Relaxed structures: BaSrMgAs2

In BaSrMgAs2, every Mg atom was replaced by Ca or Cd. Each began in the structure of BaSrMgAs2, and the atoms and the lattice relaxed within its symmetry.

BaSrMgAs2 (Cmc21), relaxed in r2SCAN:
{"group": "Cmc2_1", "cell": {"a": 4.543, "b": 17.565, "c": 7.668}, "sites": [["As", "4a", 0, 0.1639, 0.088], ["As", "4a", 0, 0.4436, 0.0284], ["Ba", "4a", 0, 0.2029, 0.5039], ["Mg", "4a", 0, 0.4083, 0.6714], ["Sr", "4a", 0, 0.0325, 0.8242]]}

BaSrMgAs2 (Cmc21), relaxed in PBEsol:
{"group": "Cmc2_1", "cell": {"a": 4.502, "b": 17.352, "c": 7.58}, "sites": [["As", "4a", 0, 0.1659, 0.4139], ["As", "4a", 0, 0.4428, 0.4695], ["Ba", "4a", 0, 0.2029, 0.9975], ["Mg", "4a", 0, 0.4076, 0.8286], ["Sr", "4a", 0, 0.0327, 0.6746]]}

BaSrCaAs2 (Cmc21), relaxed in PBEsol:
{"group": "Cmc2_1", "cell": {"a": 4.686, "b": 18.127, "c": 7.666}, "sites": [["As", "4a", 0, 0.1732, 0.4281], ["As", "4a", 0, 0.4423, 0.4591], ["Ba", "4a", 0, 0.2009, 0.9952], ["Ca", "4a", 0, 0.4044, 0.8293], ["Sr", "4a", 0, 0.0357, 0.6724]]}

BaSrCdAs2 (Cmc21), relaxed in PBEsol:
{"group": "Cmc2_1", "cell": {"a": 4.497, "b": 17.368, "c": 7.536}, "sites": [["As", "4a", 0, 0.1691, 0.4227], ["As", "4a", 0, 0.4404, 0.4625], ["Ba", "4a", 0, 0.2028, 0.0003], ["Cd", "4a", 0, 0.4066, 0.8287], ["Sr", "4a", 0, 0.0311, 0.6699]]}

BaSrCdAs2 (Cmc21), held on the lattice of BaSrMgAs2, relaxed in r2SCAN:
{"group": "Cmc2_1", "cell": {"a": 4.542, "b": 17.564, "c": 7.668}, "sites": [["As", "4a", 0, 0.168, 0.079], ["As", "4a", 0, 0.4409, 0.0364], ["Ba", "4a", 0, 0.2028, 0.4991], ["Cd", "4a", 0, 0.4071, 0.6716], ["Sr", "4a", 0, 0.0312, 0.8298]]}

BaSrCdAs2 (Cmc21), held on the lattice of BaSrMgAs2, relaxed in PBEsol:
{"group": "Cmc2_1", "cell": {"a": 4.502, "b": 17.352, "c": 7.58}, "sites": [["As", "4a", 0, 0.1689, 0.4214], ["As", "4a", 0, 0.4403, 0.4628], ["Ba", "4a", 0, 0.203, 0.0018], ["Cd", "4a", 0, 0.4069, 0.8283], ["Sr", "4a", 0, 0.0313, 0.6698]]}
